Relaxed structures from a DFT study of an O vacancy in amorphous InGaZnO4 of low density (5.53 g/cm³)

They can include metastable forms and reference structures, such as a clean host or a free molecule. Learned potentials proposed many of the starting structures, and made any amorphous part.

A periodic cell (Ga24In24O95Zn24), relaxed in r2SCAN:
167
Lattice="13.1425 0 0 0 13.1425 0 0 0 13.1425" pbc="T T T"
O 3.607 0.143 0.057
Zn 7.658 2.027 0.129
Zn 5.424 4.441 0.189
Zn 10.281 7.049 0.175
O 12.118 7.527 0.272
O 11.237 1.146 0.417
O 5.399 10.781 0.4
O 11.488 4.299 0.727
O 3.657 5.211 0.661
Ga 6.64 12.136 0.894
Ga 8.487 9.729 0.99
Ga 2.431 8.395 1.116
O 7.146 8.393 1.137
In 11.827 9.824 1.082
O 4.257 7.912 1.185
Zn 2.493 3.683 1.303
In 13.008 5.694 1.273
O 2.675 10.221 1.299
O 0.914 13.054 1.27
Ga 5.489 9.256 1.471
O 6.195 5.552 1.606
O 10.024 8.857 1.558
O 8.103 11.356 1.576
Ga 12.266 0.332 1.669
In 9.65 3.985 1.75
O 9.311 6.107 1.656
Ga 7.568 6.71 1.883
Zn 3.867 0.601 1.952
O 8.191 2.279 2.044
O 5.824 0.014 2.242
O 3.756 2.464 2.214
Ga 4.492 6.247 2.153
O 1.538 7.214 2.214
O 11.744 11.752 2.168
O 1.062 4.359 2.454
O 0.167 9.592 2.49
In 1.46 11.399 2.486
O 12.048 6.713 3.01
O 12.21 1.494 3.131
O 5.843 9.91 3.165
In 10.121 7.708 3.291
Ga 0.308 7.966 3.393
O 3.255 12.455 3.397
In 6.957 1.51 3.486
O 3.692 5.086 3.456
O 8.018 7.293 3.605
O 10.297 3.873 3.706
O 5.026 7.271 3.685
Ga 4.014 3.291 3.794
In 5.218 11.725 3.85
Ga 1.687 5.044 4.073
In 10.389 1.816 4.172
Zn 6.477 8.44 4.258
O 10.762 9.51 4.329
In 11.844 11.29 4.266
O 0.771 11.732 4.396
In 0.146 2.604 4.481
O 5.635 2.887 4.523
Zn 11.475 5.283 4.458
O 2.373 3.296 4.797
O 6.17 0.142 4.883
O 10.677 12.924 4.914
O 8.523 1.504 5.046
O 0.038 4.602 4.967
O 2.212 6.509 5.026
Ga 4.027 6.622 5.065
O 10.345 6.749 5.228
O 0.181 8.284 5.173
Zn 8.397 6.418 5.421
In 2.388 12.682 5.396
O 4.659 11.039 5.78
O 0.955 1.156 5.89
O 11.582 2.296 5.906
Zn 8.944 12.769 5.876
O 3.664 1.195 6.019
O 7.26 7.965 6.013
In 11.424 8.498 6.007
Zn 6.047 4.12 6.104
O 7.762 11.31 6.063
Ga 5.487 1.208 6.21
O 5.022 5.647 6.256
O 7.961 4.791 6.364
O 4.05 8.103 6.443
Ga 2.326 2.365 6.453
Zn 8.377 2.757 6.506
Zn 1.496 7.561 6.472
In 11.964 0.343 6.715
O 12.181 11.368 6.653
Zn 8.031 9.549 6.848
Ga 6.116 11.479 6.843
O 6.474 2.478 7.094
In 5.751 7.356 7.34
In 3.513 9.925 7.29
O 2.511 11.822 7.286
O 9.842 9.337 7.352
Zn 0.678 10.984 7.615
O 5.644 13.081 7.647
Zn 11.533 3.13 7.698
O 1.508 9.227 7.668
O 9.922 12.958 7.658
O 12.017 8.117 7.935
O 6.266 9.885 7.902
O 2.232 3.219 7.99
Zn 10.666 11.125 8.01
O 9.501 3.078 8.062
O 1.458 6.628 8.167
In 8.324 5.016 8.444
O 12.467 4.51 8.519
O 12.132 1.344 8.574
Zn 1.272 4.809 8.58
Ga 10.361 8.132 8.737
O 9.959 6.291 8.762
O 6.708 6.376 8.82
Ga 0.419 7.92 8.945
Ga 5.866 0.98 9.175
In 9.547 1.229 9.199
O 0.768 12.177 9.212
O 3.951 10.359 9.384
O 5.064 2.659 9.581
Ga 11.47 5.508 9.649
In 2.885 12.329 9.607
Zn 3.102 2.728 9.679
O 11.407 10.579 9.665
O 7.562 0.848 9.795
Ga 0.129 1.027 9.986
In 6.154 10.465 9.996
O 9.458 8.819 10.124
O 12.48 6.903 10.237
O 4.699 0.064 10.334
O 2.035 1.144 10.327
O 7.723 4.212 10.316
Zn 5.624 6.84 10.406
O 3.748 7.36 10.449
O 0.786 9.057 10.387
O 2.328 4.397 10.474
Ga 6.001 3.688 10.76
In 2.823 9.161 10.8
In 0.019 11.021 10.809
O 6.482 8.501 10.873
O 10.212 1.598 11.049
O 12.93 2.699 11.027
O 10.61 4.63 11.007
Zn 7.662 12.424 11.02
Ga 10.205 10.335 11.116
O 9.534 12.048 11.192
Ga 8.192 8.209 11.338
O 5.225 5.221 11.452
O 2.345 11.195 11.501
O 12.932 13.084 11.534
Ga 8.896 4.836 11.604
Ga 1.082 3.77 11.703
In 3.044 5.98 11.864
Zn 0.169 7.447 11.88
Zn 10.842 0.02 12.029
Zn 5.071 0.886 12.09
O 8.768 6.622 12.104
In 11.21 2.943 12.257
O 11.741 10.43 12.295
O 5.914 2.751 12.431
O 8.91 9.566 12.372
In 1.608 0.652 12.546
O 0.919 5.433 12.539
O 2.055 7.959 12.508
O 6.918 0.229 12.684
O 1.87 2.666 12.945
O 8.875 3.568 12.944
Zn 3.564 11.304 13.043

A periodic cell (Ga24In24O95Zn24), relaxed in HSE06:
167
Lattice="13.1425 0 0 0 13.1425 0 0 0 13.1425" pbc="T T T"
O 3.574 0.137 0.085
Zn 7.638 2.03 0.169
Zn 5.426 4.47 0.173
Zn 10.279 7.022 0.187
O 12.11 7.512 0.26
O 11.254 1.16 0.383
O 5.397 10.783 0.442
O 3.659 5.227 0.638
O 11.472 4.313 0.707
Ga 6.633 12.132 0.946
Ga 8.481 9.718 0.988
Ga 2.427 8.387 1.098
In 11.787 9.855 1.071
O 4.25 7.927 1.216
O 7.138 8.397 1.163
Zn 2.491 3.706 1.306
In 12.994 5.706 1.258
O 2.643 10.209 1.314
O 0.869 13.034 1.258
Ga 5.487 9.262 1.508
O 6.192 5.567 1.603
O 10.02 8.867 1.579
O 8.104 11.34 1.578
Ga 12.232 0.343 1.67
In 9.651 3.986 1.739
O 9.287 6.092 1.651
Ga 7.563 6.715 1.899
Zn 3.87 0.591 1.981
O 8.177 2.299 2.063
O 11.651 11.775 2.134
O 3.709 2.451 2.228
Ga 4.497 6.257 2.152
O 1.499 7.252 2.2
O 5.821 0.012 2.287
O 1.052 4.398 2.438
O 0.101 9.626 2.488
In 1.433 11.391 2.463
O 12.017 6.733 2.991
O 12.187 1.521 3.119
O 5.838 9.932 3.189
In 10.114 7.737 3.307
O 3.673 5.1 3.414
Ga 0.268 7.993 3.367
O 3.25 12.42 3.407
In 6.948 1.532 3.51
O 8.029 7.302 3.609
O 10.303 3.874 3.686
O 5.04 7.267 3.692
Ga 4.014 3.317 3.771
In 5.215 11.729 3.915
Ga 1.692 5.06 4.058
In 10.386 1.834 4.182
In 11.788 11.312 4.217
Zn 6.478 8.451 4.269
O 0.68 11.819 4.307
O 5.658 2.959 4.442
Zn 11.471 5.3 4.433
O 10.75 9.526 4.351
In 0.123 2.628 4.468
O 2.388 3.331 4.79
O 6.165 0.166 4.901
O 0.038 4.612 4.938
O 10.673 12.942 4.91
O 8.528 1.521 5.04
O 2.224 6.519 5.013
Ga 4.03 6.654 5.076
O 10.351 6.768 5.226
O 0.163 8.275 5.152
In 2.301 12.739 5.312
Zn 8.41 6.427 5.427
O 0.957 1.211 5.841
O 4.778 10.965 5.822
O 11.581 2.295 5.902
Zn 8.954 12.797 5.886
O 3.66 1.199 5.997
O 7.273 7.972 6.02
In 11.431 8.505 6.008
Zn 6.044 4.126 6.051
O 7.799 11.334 6.12
O 5.025 5.656 6.243
Ga 5.468 1.167 6.26
Ga 2.342 2.387 6.428
O 7.959 4.803 6.376
Zn 8.352 2.771 6.503
Zn 1.473 7.542 6.458
O 4.081 8.11 6.452
In 11.966 0.348 6.704
O 12.183 11.395 6.654
Zn 8.059 9.547 6.858
Ga 6.164 11.451 6.919
O 6.448 2.486 7.05
O 2.454 11.752 7.071
In 3.489 9.934 7.243
In 5.769 7.343 7.326
O 9.866 9.334 7.36
Zn 0.695 10.96 7.572
Zn 11.532 3.096 7.719
O 1.511 9.187 7.66
O 9.944 12.998 7.673
O 5.645 13.065 7.693
O 12.02 8.118 7.93
O 2.251 3.215 7.977
O 6.353 9.873 7.966
Zn 10.683 11.137 8.001
O 9.485 3.066 8.062
O 1.44 6.603 8.152
In 8.318 5.021 8.445
O 12.262 1.341 8.527
O 12.455 4.495 8.52
Zn 1.26 4.787 8.562
Ga 10.37 8.119 8.733
O 9.953 6.285 8.759
O 6.705 6.368 8.806
Ga 0.422 7.903 8.931
Ga 5.849 0.935 9.236
In 9.484 1.24 9.194
O 0.899 12.056 9.212
O 3.943 10.358 9.338
O 5.071 2.623 9.6
Ga 11.466 5.5 9.644
Zn 3.101 2.727 9.672
O 11.398 10.639 9.68
In 2.909 12.287 9.735
O 7.55 0.826 9.838
Ga 0.14 1.097 10.017
In 6.171 10.429 10.029
O 9.497 8.813 10.133
O 12.474 6.894 10.223
O 7.72 4.203 10.307
O 4.691 0.048 10.399
O 2.038 1.14 10.355
Zn 5.635 6.829 10.402
O 0.787 9.031 10.382
O 2.337 4.39 10.488
O 3.76 7.352 10.45
Ga 6.004 3.67 10.762
In 2.822 9.137 10.76
In 0.027 11.002 10.78
O 6.516 8.473 10.883
O 10.322 1.577 10.962
O 12.938 2.721 11.048
O 10.602 4.606 10.986
Ga 10.218 10.335 11.129
Zn 7.656 12.405 11.084
Ga 8.228 8.188 11.331
O 9.52 12.025 11.277
O 5.233 5.206 11.436
O 2.398 11.117 11.531
O 12.97 13.073 11.498
Ga 8.899 4.813 11.596
Ga 1.094 3.783 11.72
In 3.043 5.984 11.854
Zn 0.161 7.452 11.87
Zn 10.876 0.016 11.998
O 8.781 6.594 12.087
Zn 5.062 0.886 12.151
In 11.2 2.942 12.247
O 11.773 10.411 12.281
O 5.916 2.757 12.441
O 8.947 9.519 12.388
O 0.923 5.439 12.54
O 2.072 7.947 12.493
In 1.587 0.673 12.576
O 6.899 0.225 12.737
O 8.897 3.536 12.928
O 1.851 2.67 12.964
Zn 3.567 11.293 13.085

A periodic cell (Ga24In24O95Zn24), relaxed in r2SCAN:
167
Lattice="13.1425 0 0 0 13.1425 0 0 0 13.1425" pbc="T T T"
O 3.703 0.083 0.087
Zn 7.599 1.991 0.141
Zn 5.345 4.421 0.181
O 5.369 10.751 0.3
O 11.211 1.04 0.418
O 11.907 7.421 0.356
O 3.585 5.181 0.7
O 11.38 4.153 0.763
Ga 6.588 12.113 0.816
Ga 8.438 9.663 0.877
O 7.046 8.388 1.08
In 11.812 9.786 1.148
In 12.811 5.609 1.225
O 4.1 7.918 1.239
Zn 2.377 3.621 1.264
Ga 2.213 8.429 1.346
O 8.1 11.324 1.347
O 0.965 13.096 1.264
Ga 5.364 9.265 1.418
O 2.786 10.23 1.362
O 6.123 5.558 1.622
O 9.213 6.179 1.571
Ga 12.329 0.352 1.658
In 9.516 4.038 1.726
O 9.964 9.059 1.72
Zn 3.897 0.639 1.909
Ga 7.472 6.744 1.885
O 8.115 2.35 2.037
Ga 4.438 6.283 2.117
O 5.879 0.017 2.221
O 3.681 2.482 2.236
O 0.431 9.347 2.219
O 11.964 11.694 2.184
In 1.494 11.422 2.426
O 0.983 4.3 2.489
O 1.637 7.048 2.686
O 11.983 6.724 2.998
O 12.27 1.564 3.087
O 5.823 9.943 3.081
In 10.072 7.701 3.238
O 3.285 12.523 3.383
In 6.954 1.541 3.498
O 3.686 5.128 3.477
Ga 0.204 7.962 3.471
O 7.965 7.336 3.601
O 10.232 3.97 3.678
O 5.006 7.311 3.728
Ga 3.929 3.282 3.818
In 5.239 11.77 3.791
Ga 1.635 5.402 3.943
In 10.476 1.933 4.147
O 11.073 9.472 4.202
In 0.241 2.861 4.265
Zn 6.438 8.529 4.251
In 11.904 11.369 4.329
O 0.837 11.674 4.353
O 5.607 2.961 4.492
Zn 11.413 5.331 4.478
O 2.324 3.413 4.795
O 6.142 0.199 4.9
O 0.048 4.84 4.91
O 10.794 13.043 4.889
O 8.592 1.544 4.987
Ga 4.125 6.325 4.962
O 10.294 6.828 5.215
O 0.235 8.212 5.262
In 2.342 12.871 5.272
O 2.377 6.413 5.371
Zn 8.35 6.503 5.418
O 4.977 10.91 5.691
O 0.93 1.275 5.795
O 11.657 2.479 5.851
Zn 9.084 12.873 5.868
O 3.65 1.365 5.964
O 7.239 8.08 6.032
In 11.453 8.499 5.981
O 7.928 11.406 5.964
Zn 6.128 4.151 6.051
Ga 5.461 1.314 6.206
O 8.011 4.844 6.33
O 5.176 5.731 6.293
Ga 2.273 2.497 6.434
Zn 8.454 2.815 6.424
Zn 1.593 7.647 6.598
O 12.253 11.463 6.625
In 12.073 0.492 6.659
Ga 6.314 11.653 6.777
Zn 8.07 9.666 6.866
O 6.558 2.531 7.038
O 2.594 11.97 7.102
In 3.741 10.211 7.188
O 9.905 9.382 7.262
In 5.889 7.367 7.457
O 4.054 8.174 7.547
Zn 0.807 11.061 7.487
O 5.608 0.009 7.6
O 1.744 9.369 7.571
Zn 11.64 3.267 7.665
O 10.037 13.014 7.651
O 11.954 8.029 7.931
O 9.573 3.126 7.995
O 2.235 3.354 7.975
O 6.451 10.171 7.957
Zn 10.799 11.19 8.027
In 8.306 4.951 8.437
O 12.215 1.468 8.512
O 1.482 6.832 8.483
O 12.496 4.681 8.576
Ga 10.24 8.102 8.63
Zn 1.312 4.898 8.744
O 9.909 6.269 8.766
O 6.796 6.344 8.942
In 9.545 1.319 9.135
O 0.817 12.14 9.125
Ga 5.881 0.919 9.2
Ga 0.079 7.801 9.188
In 2.827 8.504 9.384
O 3.911 10.438 9.369
O 5.056 2.596 9.557
Zn 3.09 2.758 9.648
O 7.613 0.698 9.709
Ga 11.374 5.503 9.743
O 11.469 10.531 9.68
In 2.873 12.346 9.66
Ga 0.101 1.054 9.982
O 9.337 8.887 9.969
In 6.083 10.537 10.064
O 2.006 1.183 10.248
O 7.734 3.954 10.22
O 4.726 0.001 10.345
O 0.91 8.998 10.332
O 2.274 4.395 10.52
Zn 5.582 6.781 10.536
O 12.18 6.989 10.482
O 3.707 7.236 10.688
Ga 5.991 3.611 10.76
O 6.431 8.504 10.802
In 0.15 10.993 10.775
O 10.163 1.456 11.034
O 12.86 2.654 11.04
O 10.534 4.468 10.962
Ga 10.316 10.139 11.126
Zn 7.775 12.372 11.059
Ga 8.14 8.101 11.152
O 12.841 13.03 11.442
Ga 8.809 4.695 11.53
O 5.371 5.153 11.497
O 9.559 11.763 11.5
O 2.148 11.615 11.621
Ga 1.092 3.609 11.725
O 8.656 6.486 11.893
Zn 13.073 7.959 12.022
Zn 10.864 13.053 12.003
Zn 5.069 0.862 12.091
In 2.725 6.101 12.093
O 11.966 9.996 12.233
In 11.136 2.828 12.274
O 5.859 2.699 12.445
O 9.166 9.07 12.412
In 1.679 0.465 12.473
O 6.937 0.222 12.641
O 0.852 5.167 12.683
O 1.922 2.491 12.914
O 8.822 3.496 12.914
O 1.668 7.8 12.88
Zn 3.523 11.218 12.943
Zn 10.07 7.154 13.135

A periodic cell (Ga24In24O95Zn24), relaxed in HSE06:
167
Lattice="13.1425 0 0 0 13.1425 0 0 0 13.1425" pbc="T T T"
Zn 10.071 7.138 0.01
O 3.679 0.077 0.12
Zn 5.368 4.439 0.149
Zn 7.591 1.993 0.159
O 11.914 7.332 0.312
O 5.37 10.753 0.348
O 11.229 1.058 0.387
O 3.605 5.185 0.67
O 11.369 4.127 0.759
Ga 8.441 9.655 0.888
Ga 6.593 12.107 0.863
O 7.058 8.387 1.114
Zn 2.369 3.638 1.247
In 12.784 5.588 1.188
O 4.143 7.909 1.229
In 11.755 9.934 1.152
Ga 2.272 8.384 1.321
O 0.893 13.009 1.257
O 2.772 10.185 1.391
O 8.097 11.304 1.381
Ga 5.386 9.264 1.451
O 6.147 5.553 1.611
O 9.212 6.158 1.577
Ga 12.289 0.374 1.677
In 9.515 4.027 1.721
O 9.985 9.043 1.699
Zn 3.911 0.633 1.938
Ga 7.488 6.738 1.899
O 8.1 2.364 2.048
Ga 4.469 6.27 2.094
O 3.624 2.467 2.248
O 0.313 9.45 2.24
O 11.766 11.776 2.202
O 5.881 0.014 2.258
In 1.502 11.39 2.433
O 0.98 4.364 2.46
O 1.645 7.146 2.681
O 11.981 6.757 2.983
O 12.265 1.608 3.086
O 5.813 9.952 3.112
In 10.087 7.737 3.25
O 3.666 5.147 3.442
Ga 0.18 8.018 3.432
O 3.292 12.485 3.388
In 6.954 1.566 3.516
O 7.993 7.345 3.601
O 10.235 3.97 3.665
O 5.037 7.293 3.707
Ga 3.919 3.303 3.796
In 5.252 11.774 3.841
Ga 1.616 5.437 3.913
In 10.488 1.956 4.174
In 0.243 2.876 4.279
Zn 6.453 8.524 4.255
O 10.99 9.517 4.256
In 11.86 11.388 4.318
O 0.771 11.744 4.295
O 5.613 3.016 4.418
Zn 11.414 5.349 4.444
O 2.327 3.43 4.786
O 6.143 0.225 4.905
O 0.048 4.851 4.88
Ga 4.112 6.334 4.923
O 10.803 13.072 4.911
O 8.602 1.563 4.982
O 10.307 6.841 5.21
O 0.203 8.245 5.229
In 2.303 12.898 5.216
O 2.368 6.452 5.32
Zn 8.372 6.507 5.419
O 5.03 10.892 5.727
O 0.939 1.305 5.766
O 3.655 1.364 5.942
O 11.671 2.486 5.859
Zn 9.092 12.892 5.88
Zn 6.119 4.156 6.002
O 7.244 8.073 6.04
In 11.444 8.506 5.986
O 7.94 11.424 5.992
Ga 5.451 1.283 6.238
O 7.999 4.856 6.34
O 5.143 5.726 6.258
Ga 2.292 2.503 6.416
Zn 8.433 2.828 6.425
Zn 1.557 7.649 6.568
O 12.259 11.489 6.632
In 12.082 0.499 6.655
Ga 6.34 11.632 6.833
Zn 8.088 9.662 6.861
O 6.534 2.541 6.996
O 2.564 11.917 6.959
In 3.729 10.217 7.173
O 9.914 9.373 7.284
In 5.882 7.328 7.421
Zn 0.825 11.047 7.462
O 4.095 8.201 7.558
O 1.759 9.342 7.561
O 5.618 13.141 7.628
Zn 11.642 3.24 7.693
O 10.044 13.043 7.671
O 11.967 8.04 7.929
O 9.557 3.111 8
O 2.257 3.347 7.96
O 6.514 10.174 7.998
Zn 10.815 11.206 8.033
In 8.309 4.959 8.436
O 12.307 1.459 8.485
O 1.482 6.818 8.457
O 12.494 4.67 8.583
Ga 10.261 8.097 8.642
Zn 1.316 4.883 8.735
O 9.912 6.266 8.763
O 6.774 6.315 8.904
In 9.486 1.32 9.138
O 0.913 12.045 9.134
Ga 5.864 0.881 9.243
Ga 0.094 7.786 9.18
In 2.833 8.494 9.356
O 3.916 10.435 9.353
O 5.066 2.569 9.561
Zn 3.092 2.738 9.635
O 7.595 0.686 9.745
Ga 11.377 5.5 9.744
O 11.465 10.56 9.7
In 2.885 12.303 9.77
Ga 0.11 1.091 10.005
O 9.376 8.864 9.998
In 6.102 10.495 10.081
O 7.745 3.959 10.211
O 2.006 1.168 10.272
O 0.92 8.984 10.323
O 4.707 0 10.393
O 2.277 4.37 10.519
Zn 5.575 6.767 10.506
O 12.194 6.981 10.463
Ga 6.006 3.592 10.747
O 3.691 7.213 10.658
O 6.452 8.471 10.797
In 0.153 10.974 10.765
O 10.21 1.461 10.984
O 12.858 2.668 11.043
O 10.535 4.472 10.964
Ga 10.315 10.145 11.136
Zn 7.761 12.345 11.102
Ga 8.157 8.092 11.165
O 12.856 13.018 11.411
Ga 8.813 4.69 11.53
O 5.392 5.136 11.468
O 9.561 11.76 11.532
Ga 1.107 3.588 11.728
O 2.134 11.594 11.683
O 8.659 6.476 11.896
Zn 13.072 7.957 12.032
Zn 10.878 13.064 11.976
Zn 5.065 0.852 12.139
In 2.723 6.089 12.07
O 11.963 9.996 12.247
In 11.131 2.829 12.262
O 5.866 2.694 12.437
O 9.154 9.076 12.421
In 1.652 0.44 12.507
O 6.93 0.209 12.684
O 0.886 5.139 12.691
O 1.88 2.458 12.937
O 8.825 3.488 12.909
O 1.688 7.784 12.867
Zn 3.524 11.211 12.998
